Relaxed structures from a DFT study of these cases:
- an O vacancy with added 2 H near the interface of amorphous HfO2 on amorphous InGa3Zn2O8
- an O vacancy near the interface of amorphous HfO2 on amorphous InGa3Zn2O8

They can include metastable forms and reference structures, such as a clean host or a free molecule. Learned potentials proposed many of the starting structures, and made any amorphous part.

A periodic cell (Ga30H2Hf40In10O159Zn20, charge +2), relaxed in r2SCAN:
261
Lattice="11 0 0 0 11 0 0 0 25.96" pbc="T T T"
Ga 0.872 4.833 0.215
O 0.636 1.321 0.368
Ga 1.819 9.348 0.555
O 4.524 5.728 0.727
O 4.279 10.982 0.652
O 0.567 8.02 0.804
O 3.462 8.454 0.909
Zn 4.768 1.879 1.002
O 10.275 5.819 0.954
In 9.732 2.436 1.089
O 7.692 9.962 1.325
Zn 7.28 0.852 1.724
O 1.837 5.497 1.696
O 7.181 5.862 1.712
Zn 7.083 7.968 1.793
In 9.781 9.818 1.836
O 1.027 10.354 1.933
Ga 1.397 1.287 2.128
O 6.225 2.612 2.138
Zn 5.72 4.568 2.104
Ga 4.496 9.77 2.096
O 3.152 2.016 2.178
Ga 0.509 6.768 2.279
O 9.045 7.782 2.324
O 0.584 3.03 2.369
O 9.331 0.863 2.467
O 8.889 3.716 2.55
Ga 8.894 5.6 2.534
In 3.464 6.762 2.468
Zn 2.637 3.827 2.711
O 5.225 8.071 2.858
O 5.758 0.052 2.979
O 1.704 7.858 3.16
O 4.239 4.896 3.381
O 3.334 10.16 3.478
Zn 7.558 2.851 3.633
O 10.584 5.791 3.565
Zn 4.043 1.001 3.709
Ga 1.496 9.662 3.736
Ga 0.16 4.061 3.879
O 10.292 9.643 3.994
O 1.16 0.755 4.061
O 8.163 6.05 4.287
In 10.069 0.796 4.503
In 9.05 7.948 4.487
Ga 6.732 10.643 4.465
O 1.891 4.248 4.571
Ga 5.437 7.88 4.713
O 7.09 8.88 4.69
O 7.999 0.977 4.927
O 3.45 6.89 4.875
O 10.221 2.961 5.02
O 6.6 3.55 5.101
Ga 3.454 5.044 5.166
O 3.672 1.979 5.259
Ga 7.193 5.19 5.541
O 1.603 9.324 5.599
O 5.869 6.429 5.717
O 5.848 0.234 5.972
In 1.886 1.275 6.006
Ga 2.732 8.019 6.115
Zn 5.05 2.905 6.156
O 4.549 8.686 6.344
O 9.702 7.911 6.463
O 10.79 0.336 6.557
Zn 10.984 9.329 6.663
Ga 7.421 1.119 6.752
Ga 10.409 3.401 6.788
O 4.062 4.526 6.85
Ga 4.706 10.381 7.099
O 1.028 2.676 7.305
O 10.482 5.149 7.282
O 7.887 5.199 7.282
O 3.006 0.041 7.391
Zn 5.615 7.218 7.413
O 6.273 2.323 7.575
O 9.053 2.319 7.559
Ga 9.078 6.618 7.61
O 2.004 7.423 7.702
O 8.268 10.762 7.778
Ga 9.887 0.632 8.194
Zn 0.903 5.872 8.223
O 7.359 7.644 8.244
O 5.723 10.403 8.625
In 7.658 3.606 8.658
O 0.355 9.825 8.66
Ga 4.183 4.659 8.773
Ga 7.402 9.425 8.835
O 4.51 6.641 8.898
Ga 2.156 10.352 8.876
Zn 1.719 2.67 9.019
Zn 5.419 1.528 9.169
O 3.724 2.876 9.166
O 10.155 6.901 9.207
Ga 2.804 7.391 9.439
O 5.983 4.607 9.633
O 2.313 5.472 9.588
O 3.404 9.179 9.564
O 1.911 0.789 9.965
O 9.871 1.011 10.03
Ga 10.679 8.675 9.986
O 7.138 2.046 10.068
O 8.909 9.332 10.122
In 6.285 6.643 10.193
O 8.824 4.167 10.453
O 6.371 8.831 10.482
O 1.287 7.83 10.615
Ga 4.815 9.9 10.638
O 1.04 3.171 10.748
Ga 9.506 5.882 10.664
O 4.81 0.722 10.8
Ga 8.274 0.953 11.001
Zn 0.444 0.447 11.113
In 3.269 2.002 11.2
O 8.106 6.862 11.223
Ga 1.775 4.825 11.361
Zn 7.125 3.468 11.497
O 3.452 4.029 11.708
O 10.92 5.37 11.719
Ga 7.895 8.815 11.652
O 5.034 6.675 11.887
O 0.054 9.598 11.88
In 10.199 3.169 12.003
O 7.657 10.697 12.194
O 4.429 9.384 12.359
O 8.288 2.125 12.505
Ga 4.658 5.057 12.528
Ga 1.102 8.06 12.504
O 10.906 1.3 12.791
O 2.059 6.337 12.838
O 2.711 0.964 12.919
O 6.165 4.102 12.968
Zn 5.595 8.09 13.168
O 1.211 3.724 13.349
O 7.489 8.315 13.358
Zn 10.361 10.468 13.436
O 10.556 7.435 13.55
Zn 3.374 10.255 13.589
O 9.659 4.264 13.865
Hf 0.234 5.531 13.872
Hf 7.358 0.735 14.052
Hf 1.456 1.938 14.105
O 2.067 8.619 14.079
O 4.231 5.177 14.401
H 7.675 5.278 14.377
Zn 8.939 7.871 14.487
O 5.606 1.94 14.702
Hf 3.152 6.916 14.704
O 8.897 10.575 14.703
Hf 5.662 3.908 15.007
O 4.91 7.886 14.981
O 0.542 10.885 15.085
O 7.455 4.914 15.248
O 8.377 2.024 15.332
O 6.115 10.563 15.267
O 1.598 5.702 15.382
O 2.897 2.359 15.54
O 3.273 10.505 15.511
O 0.09 2.341 15.639
H 10.16 5.788 15.643
Hf 9.348 3.799 15.836
Hf 9.883 0.766 16.089
O 8 7.819 16.148
Hf 4.589 0.858 16.17
Hf 1.553 9.463 16.154
Hf 6.174 8.817 16.418
O 2.677 7.646 16.617
O 10.953 8.036 16.668
O 5.596 4.002 17.007
O 0.049 4.178 17.101
Hf 1.834 3.004 17.185
Hf 0.838 6.258 17.194
O 8.476 4.385 17.548
O 10.132 10.363 17.511
O 5.974 1.204 17.607
O 5.498 7.191 17.586
O 9.513 1.898 17.823
Hf 9.142 8.472 17.785
O 4.907 9.748 17.809
O 3.526 1.903 17.911
Hf 6.852 5.65 17.917
O 7.486 9.668 17.888
O 2.154 10.072 17.892
O 2.284 4.821 18.05
O 1.034 1.713 18.476
Hf 3.687 8.096 18.454
O 8.232 6.877 18.739
Hf 5.303 2.836 18.805
Hf 10.054 3.701 18.92
O 10.763 5.78 18.92
O 1.667 7.485 18.967
Hf 10.116 0.475 19.228
Hf 6.456 10.957 19.233
Hf 2.702 0.489 19.332
O 6.078 4.784 19.464
O 10.169 8.419 19.554
O 3.849 6.489 19.727
O 6.944 2.102 19.785
O 4.661 0.923 19.974
Hf 1.816 5.615 19.985
O 3.279 9.431 20.079
O 8.416 10.811 20.094
O 8.795 4.552 20.192
O 0.785 10.797 20.171
O 0.744 3.882 20.271
O 9.871 2.123 20.441
O 4.227 3.437 20.443
Hf 9.488 6.506 20.481
Hf 0.967 8.783 20.548
O 6.175 9.754 20.924
O 2.371 1.63 21.097
Hf 4.755 5.319 21.239
Hf 7.627 3.251 21.316
O 0.447 6.78 21.278
O 8.092 7.698 21.334
Hf 0.562 2.292 21.557
O 2.671 5.56 21.788
Hf 8.143 9.639 21.819
Hf 4.394 9.041 21.879
O 10.322 9.467 21.936
Hf 4.219 2.013 22.021
O 6.66 4.894 22.005
O 5.328 7.181 22.031
O 2.31 8.428 22.142
O 9.166 5.683 22.431
O 6.242 2.131 22.487
O 4.229 10.96 22.507
O 8.718 2.818 22.947
O 4.269 3.969 22.921
Hf 7.263 6.678 22.959
O 0.487 3.492 23.12
Hf 1.647 6.759 23.118
O 0.451 0.936 23.217
O 7.244 8.707 23.494
O 8.711 10.759 23.489
Hf 10.701 10.147 23.766
Hf 9.65 4.4 23.907
O 3.172 1.709 24.002
O 0.332 8.188 23.967
O 4.299 8.919 24.011
Hf 7.103 2.187 24.418
O 3.127 6.363 24.412
O 0.328 5.782 24.527
O 5.819 5.961 24.469
Hf 3.926 10.855 24.558
O 6.072 0.298 24.667
Hf 1.277 2.186 24.671
O 8.521 6.495 24.705
Hf 4.157 4.479 24.821
O 1.914 10.274 24.939
O 8.036 3.9 25.089
Hf 7.514 9.97 25.161
O 5.425 2.982 25.403
Hf 10.201 7.35 25.414
Hf 4.659 7.456 25.372
O 10.682 3.486 25.523
O 2.34 3.817 25.481
O 9.619 9.403 25.517
Zn 7.208 5.466 25.822
O 8.208 1.247 25.873
O 6.322 8.379 25.954

A periodic cell (Ga30H2Hf40In10O159Zn20, charge +2), relaxed in r2SCAN:
261
Lattice="11 0 0 0 11 0 0 0 25.96" pbc="T T T"
Ga 0.877 4.817 0.237
O 0.641 1.304 0.368
Ga 1.836 9.32 0.562
O 4.546 5.702 0.724
O 4.298 10.973 0.663
O 0.609 7.972 0.795
O 3.491 8.435 0.908
Zn 4.779 1.869 1.013
O 10.276 5.799 0.975
In 9.731 2.43 1.091
O 7.682 9.953 1.334
Zn 7.278 0.845 1.724
O 1.848 5.486 1.713
O 7.194 5.851 1.715
Zn 7.096 7.954 1.801
In 9.779 9.825 1.84
O 1.03 10.334 1.931
Ga 1.4 1.278 2.123
Zn 5.735 4.561 2.121
Ga 4.509 9.761 2.103
O 3.158 2.008 2.182
O 6.233 2.607 2.151
Ga 0.517 6.76 2.293
O 9.066 7.784 2.317
O 0.592 3.026 2.366
O 9.33 0.861 2.474
Ga 8.904 5.587 2.54
In 3.472 6.761 2.462
O 8.9 3.704 2.568
Zn 2.651 3.818 2.721
O 5.237 8.065 2.863
O 5.759 0.05 2.99
O 1.711 7.854 3.168
O 4.245 4.908 3.389
O 3.338 10.148 3.481
Zn 7.567 2.834 3.647
O 10.59 5.787 3.58
Zn 4.04 0.989 3.715
Ga 1.496 9.661 3.737
Ga 0.167 4.055 3.876
O 10.291 9.648 3.997
O 1.16 0.752 4.056
O 8.162 6.064 4.282
In 10.067 0.797 4.507
In 9.055 7.955 4.484
Ga 6.735 10.651 4.476
O 1.897 4.248 4.576
Ga 5.436 7.894 4.719
O 7.093 8.888 4.699
O 7.993 0.996 4.929
O 3.449 6.908 4.891
O 10.238 2.959 5.026
O 6.596 3.567 5.095
Ga 3.448 5.064 5.168
O 3.666 1.974 5.26
Ga 7.189 5.207 5.534
O 1.601 9.343 5.604
O 5.864 6.442 5.721
O 5.844 0.246 5.977
In 1.874 1.281 6.005
Zn 5.041 2.919 6.137
Ga 2.738 8.046 6.126
O 4.552 8.711 6.355
O 9.703 7.925 6.463
O 10.784 0.343 6.559
Zn 10.987 9.339 6.678
Ga 7.403 1.144 6.758
Ga 10.414 3.417 6.791
O 4.05 4.534 6.851
Ga 4.702 10.408 7.116
O 1.024 2.677 7.317
O 7.875 5.23 7.276
O 10.475 5.165 7.289
O 2.999 0.063 7.404
Zn 5.619 7.242 7.415
O 9.039 2.341 7.542
O 6.247 2.35 7.571
Ga 9.06 6.648 7.613
O 2.001 7.473 7.719
O 8.253 10.782 7.773
Ga 9.87 0.656 8.184
Zn 0.893 5.925 8.2
O 7.345 7.676 8.256
In 7.648 3.63 8.637
O 5.707 10.456 8.648
O 0.351 9.841 8.677
Ga 4.185 4.694 8.76
Ga 7.378 9.461 8.848
O 4.497 6.666 8.888
Ga 2.151 10.376 8.892
Zn 1.738 2.668 9.022
Zn 5.37 1.583 9.185
O 3.715 2.937 9.23
O 10.144 6.93 9.204
Ga 2.8 7.434 9.464
O 5.979 4.639 9.637
O 2.301 5.522 9.582
O 3.402 9.215 9.598
O 1.901 0.81 9.984
O 9.863 1.04 10.013
O 7.126 2.054 10.033
Ga 10.659 8.691 9.998
O 8.883 9.346 10.117
In 6.252 6.681 10.209
O 8.823 4.188 10.415
O 6.336 8.865 10.498
Ga 9.481 5.906 10.646
O 1.278 7.868 10.648
O 1.048 3.211 10.743
Ga 4.795 9.966 10.683
O 4.762 0.795 10.829
Ga 8.267 0.981 10.991
Zn 0.431 0.397 11.101
O 8.081 6.874 11.234
In 3.205 2.047 11.291
Ga 1.733 4.898 11.305
Zn 7.042 3.468 11.436
O 10.896 5.403 11.706
Ga 7.871 8.839 11.656
O 3.344 4.079 11.845
In 10.188 3.15 11.91
O 4.926 6.765 11.853
O 10.96 9.582 11.901
O 7.639 10.72 12.165
O 4.423 9.514 12.423
O 8.243 2.179 12.474
Ga 4.616 5.143 12.534
Ga 1.039 8.107 12.55
O 10.788 1.247 12.702
O 6.183 4.243 12.897
O 1.979 6.374 12.881
O 2.561 1.011 12.972
Zn 5.539 8.146 13.175
O 0.837 3.672 13.419
O 7.436 8.34 13.36
Zn 10.177 10.488 13.417
H 8.446 4.896 13.476
O 10.469 7.437 13.58
O 9.285 4.473 13.72
Zn 3.35 10.347 13.681
Hf 0.221 5.56 13.873
Hf 7.194 0.779 14.005
O 2.018 8.693 14.11
Hf 1.214 1.846 14.193
O 5.463 1.958 14.394
O 4.261 5.294 14.409
Zn 8.817 7.771 14.508
Hf 3.134 7.004 14.736
O 8.742 10.596 14.699
Hf 5.671 3.934 14.935
O 4.86 8.022 14.994
O 0.419 10.967 15.111
O 6.008 10.654 15.296
O 8.043 2.07 15.382
O 10.569 2.353 15.374
O 1.575 5.767 15.37
O 2.554 2.383 15.605
H 10.124 5.678 15.612
O 3.196 10.67 15.601
O 7.241 4.894 15.656
Hf 9.165 3.821 15.84
Hf 9.639 0.771 16.106
Hf 4.57 1.122 16.113
O 7.935 7.734 16.218
Hf 1.497 9.572 16.219
Hf 6.145 8.903 16.461
O 2.654 7.702 16.644
O 4.946 3.286 16.662
O 10.935 8.003 16.668
O 0.161 4.077 17.044
Hf 0.884 6.261 17.217
Hf 1.967 3.073 17.374
O 5.477 7.173 17.502
O 10.262 10.369 17.484
O 5.932 1.091 17.614
O 8.681 4.43 17.624
Hf 7.063 5.806 17.616
Hf 9.206 8.508 17.78
O 7.581 9.773 17.785
O 9.407 1.848 17.858
O 3.458 1.765 18.004
O 5.005 9.623 18.03
O 2.134 10.066 17.968
O 2.361 4.936 18.094
Hf 3.73 8.029 18.481
O 0.924 1.805 18.553
Hf 5.331 2.781 18.734
O 8.304 6.91 18.731
O 6.138 4.633 18.835
Hf 10.158 3.63 18.891
O 10.818 5.744 18.916
O 1.694 7.483 19.008
Hf 10.151 0.457 19.228
Hf 6.475 10.92 19.256
Hf 2.74 0.424 19.414
O 10.209 8.435 19.546
O 6.978 2.042 19.77
O 3.893 6.464 19.795
O 4.694 0.893 20.041
Hf 1.816 5.633 20.032
O 3.284 9.402 20.129
O 8.454 10.755 20.095
O 8.881 4.496 20.191
O 0.808 10.817 20.239
O 0.805 3.878 20.296
O 4.383 3.468 20.436
O 9.879 2.092 20.475
Hf 9.507 6.455 20.466
Hf 0.988 8.785 20.576
O 6.209 9.729 20.969
O 2.423 1.668 21.109
Hf 7.696 3.194 21.27
Hf 4.707 5.315 21.336
O 0.448 6.778 21.298
O 8.127 7.669 21.322
Hf 0.589 2.267 21.561
O 6.679 4.894 21.811
O 2.656 5.538 21.846
Hf 8.181 9.608 21.826
Hf 4.418 9.031 21.903
Hf 4.278 1.996 22.01
O 10.351 9.448 21.958
O 5.345 7.17 22.079
O 2.319 8.413 22.184
O 9.166 5.647 22.424
O 6.283 2.123 22.491
O 4.24 10.951 22.525
O 4.286 3.952 22.943
Hf 7.29 6.646 22.935
O 8.73 2.803 22.963
O 0.495 3.469 23.128
O 0.484 0.914 23.223
Hf 1.643 6.758 23.16
O 7.303 8.656 23.507
O 8.731 10.738 23.505
Hf 10.719 10.137 23.787
Hf 9.659 4.384 23.917
O 3.193 1.702 24.027
O 0.321 8.173 23.993
O 4.327 8.912 24.03
Hf 7.131 2.165 24.416
O 5.842 5.916 24.45
O 3.142 6.347 24.429
O 0.333 5.768 24.552
Hf 3.937 10.851 24.573
O 6.091 0.275 24.669
Hf 1.292 2.177 24.675
O 8.544 6.441 24.696
Hf 4.169 4.45 24.856
O 1.931 10.25 24.95
O 8.05 3.872 25.109
Hf 7.527 9.945 25.166
O 5.443 2.958 25.412
Hf 10.194 7.333 25.44
Hf 4.689 7.432 25.361
O 10.693 3.473 25.532
O 2.348 3.805 25.506
O 9.632 9.391 25.549
Zn 7.219 5.445 25.825
O 8.225 1.225 25.882
O 6.358 8.336 25.951

A periodic cell (Ga30H2Hf40In10O159Zn20, charge +2), relaxed in r2SCAN:
261
Lattice="11 0 0 0 11 0 0 0 25.96" pbc="T T T"
Ga 0.886 4.82 0.221
O 0.645 1.307 0.356
Ga 1.832 9.328 0.556
O 4.53 5.72 0.721
O 4.289 10.979 0.651
O 0.625 7.963 0.773
O 3.482 8.451 0.908
Zn 4.767 1.879 1.005
O 10.284 5.803 0.951
In 9.724 2.441 1.087
O 7.693 9.947 1.332
Zn 7.279 0.845 1.732
O 1.849 5.484 1.704
O 7.191 5.869 1.713
Zn 7.094 7.964 1.801
In 9.781 9.825 1.843
O 1.019 10.338 1.92
Ga 1.395 1.286 2.117
O 6.224 2.616 2.138
Zn 5.724 4.572 2.1
Ga 4.507 9.772 2.098
O 3.151 2.015 2.176
Ga 0.513 6.759 2.279
O 9.073 7.778 2.322
O 0.577 3.028 2.36
O 9.325 0.868 2.466
Ga 8.899 5.595 2.545
In 3.466 6.766 2.472
O 8.882 3.713 2.554
Zn 2.651 3.825 2.712
O 5.233 8.075 2.858
O 5.763 0.058 2.986
O 1.699 7.861 3.159
O 4.247 4.906 3.381
O 3.332 10.164 3.467
Zn 7.547 2.859 3.641
O 10.589 5.784 3.565
Zn 4.038 1.003 3.714
Ga 1.492 9.671 3.726
Ga 0.17 4.057 3.878
O 1.161 0.764 4.043
O 10.288 9.657 3.995
O 8.165 6.057 4.294
In 10.069 0.814 4.499
In 9.051 7.957 4.485
Ga 6.736 10.664 4.48
O 1.901 4.243 4.568
Ga 5.443 7.899 4.712
O 7.095 8.898 4.685
O 8.002 0.999 4.936
O 3.449 6.901 4.871
O 10.225 2.973 5.027
O 6.592 3.566 5.107
Ga 3.457 5.055 5.164
O 3.676 1.982 5.265
Ga 7.19 5.203 5.554
O 1.599 9.35 5.586
O 5.874 6.455 5.722
O 5.858 0.257 5.986
In 1.875 1.299 6.001
Ga 2.727 8.042 6.098
Zn 5.048 2.913 6.172
O 4.542 8.714 6.329
O 10.785 0.367 6.541
O 9.697 7.936 6.46
Zn 10.977 9.36 6.646
Ga 7.443 1.144 6.769
Ga 10.397 3.419 6.797
O 4.066 4.546 6.844
Ga 4.694 10.407 7.096
O 1.019 2.693 7.311
O 7.873 5.219 7.298
O 10.466 5.172 7.283
O 2.993 0.066 7.39
Zn 5.607 7.253 7.412
O 6.284 2.341 7.588
O 9.054 2.339 7.586
Ga 9.06 6.646 7.606
O 1.974 7.472 7.679
O 8.283 10.793 7.811
Ga 9.918 0.644 8.219
Zn 0.874 5.919 8.219
O 7.348 7.679 8.25
O 5.72 10.421 8.615
In 7.645 3.628 8.7
O 0.315 9.919 8.652
Ga 4.183 4.697 8.769
O 4.493 6.684 8.89
Ga 7.389 9.456 8.853
Ga 2.141 10.405 8.889
Zn 1.721 2.713 9.019
O 3.726 2.908 9.14
Zn 5.442 1.52 9.165
O 10.125 6.954 9.195
Ga 2.781 7.436 9.408
O 3.393 9.216 9.543
O 5.965 4.646 9.62
O 2.288 5.527 9.567
O 1.928 0.839 9.983
Ga 10.647 8.752 9.976
O 9.884 1.077 10.068
O 7.125 2.072 10.116
In 6.283 6.674 10.181
O 8.886 9.394 10.154
O 8.77 4.205 10.496
O 6.356 8.863 10.5
Ga 9.476 5.925 10.647
O 1.255 7.923 10.562
Ga 4.79 9.912 10.65
O 4.805 0.73 10.787
O 1.062 3.212 10.758
Ga 8.266 0.941 10.998
Zn 0.477 0.561 11.169
In 3.323 2.084 11.166
O 8.095 6.912 11.225
Ga 1.785 4.899 11.355
Zn 7.1 3.449 11.617
O 3.462 4.118 11.649
O 10.914 5.392 11.646
Ga 7.879 8.841 11.694
O 5.101 6.667 11.905
O 0.081 9.74 11.867
In 10.212 3.179 11.954
O 7.626 10.717 12.216
Ga 1.085 8.163 12.447
O 4.352 9.376 12.356
O 8.335 2.107 12.514
Ga 4.703 5.057 12.546
O 2.013 6.44 12.767
O 0.03 1.424 12.901
O 2.857 1.139 12.96
O 5.987 3.876 13.079
Zn 5.575 8.108 13.164
O 10.503 7.533 13.329
O 1.23 3.877 13.372
O 7.469 8.333 13.399
Zn 10.403 10.522 13.479
Zn 3.378 10.359 13.575
O 9.591 4.273 13.74
Hf 0.088 5.634 13.761
Hf 7.426 0.818 14.054
Hf 1.618 2.137 14.117
O 2.016 8.726 14.06
O 4.074 5.261 14.328
Zn 8.823 7.523 14.432
Hf 3.052 6.972 14.618
O 8.952 10.757 14.738
O 5.762 1.863 14.876
O 4.823 7.925 14.953
H 9.531 6.106 15.145
O 0.52 10.932 15.115
Hf 5.188 3.786 15.153
O 6.217 10.46 15.236
O 8.507 2.197 15.322
O 1.386 5.912 15.295
O 3.22 2.763 15.459
O 3.18 10.712 15.478
Hf 8.655 4.197 15.576
O 6.856 5.001 15.583
O 0.621 2.333 15.933
Hf 9.987 0.943 16.105
Hf 1.559 9.534 16.111
H 0.105 3.778 16.158
O 7.975 7.835 16.168
Hf 4.829 0.595 16.273
Hf 6.158 8.716 16.35
O 10.601 4.489 16.632
O 2.631 7.657 16.59
O 10.895 8.082 16.657
O 5.202 3.908 17.172
Hf 0.852 6.402 17.182
Hf 2.163 2.868 17.251
O 4.805 9.781 17.541
O 10.009 10.438 17.484
O 8.322 4.288 17.592
O 5.418 7.199 17.597
O 6.146 1.161 17.709
Hf 6.727 5.59 17.827
Hf 9.059 8.494 17.785
O 3.641 1.664 17.879
O 9.642 1.93 17.862
O 2.153 9.992 17.914
O 2.088 4.743 17.952
O 7.372 9.588 17.994
Hf 3.658 8.108 18.409
O 1.171 1.664 18.552
O 8.177 6.81 18.681
Hf 10.007 3.735 18.802
O 10.74 5.744 18.82
Hf 5.362 2.766 18.883
O 1.651 7.471 18.956
Hf 10.203 0.484 19.232
Hf 2.754 0.397 19.378
Hf 6.591 10.976 19.351
O 6.08 4.724 19.47
O 10.131 8.363 19.54
O 3.797 6.397 19.647
O 7.037 2.074 19.875
O 4.729 0.902 20.022
Hf 1.789 5.589 19.966
O 3.439 9.399 20.046
O 8.817 4.497 20.147
O 8.517 10.781 20.134
O 0.738 3.875 20.226
O 0.83 10.715 20.176
O 9.905 2.114 20.442
O 4.177 3.395 20.424
Hf 9.437 6.459 20.415
Hf 0.892 8.725 20.571
O 6.247 9.759 21.008
O 2.393 1.57 21.118
Hf 4.747 5.284 21.182
O 0.411 6.713 21.249
O 8.109 7.659 21.336
Hf 7.689 3.251 21.368
Hf 0.595 2.319 21.532
O 2.659 5.529 21.761
Hf 4.433 9.014 21.884
Hf 8.196 9.597 21.858
Hf 4.233 1.988 22.037
O 6.642 4.867 21.993
O 5.332 7.149 21.987
O 10.36 9.418 21.954
O 2.32 8.38 22.084
O 9.124 5.585 22.381
O 6.256 2.13 22.512
O 4.236 10.935 22.516
O 4.264 3.954 22.903
Hf 7.267 6.63 22.943
O 8.734 2.779 23.009
O 0.496 3.492 23.112
Hf 1.662 6.722 23.104
O 0.466 0.927 23.207
O 7.29 8.659 23.515
O 8.758 10.72 23.512
Hf 10.753 10.134 23.789
Hf 9.651 4.399 23.93
O 3.187 1.69 24.014
O 0.359 8.164 23.962
O 4.308 8.892 24.009
Hf 7.109 2.17 24.437
O 3.144 6.349 24.391
O 0.342 5.762 24.52
O 5.836 5.945 24.464
Hf 3.937 10.833 24.559
O 6.088 0.266 24.663
Hf 1.282 2.179 24.659
O 8.567 6.427 24.669
Hf 4.165 4.464 24.803
O 1.915 10.248 24.931
O 8.049 3.873 25.135
Hf 7.535 9.951 25.17
O 5.426 2.97 25.402
Hf 10.223 7.334 25.413
Hf 4.675 7.436 25.379
O 10.697 3.472 25.524
O 2.351 3.811 25.473
O 9.654 9.384 25.54
Zn 7.225 5.459 25.825
O 8.212 1.214 25.883
O 6.34 8.356 25.952
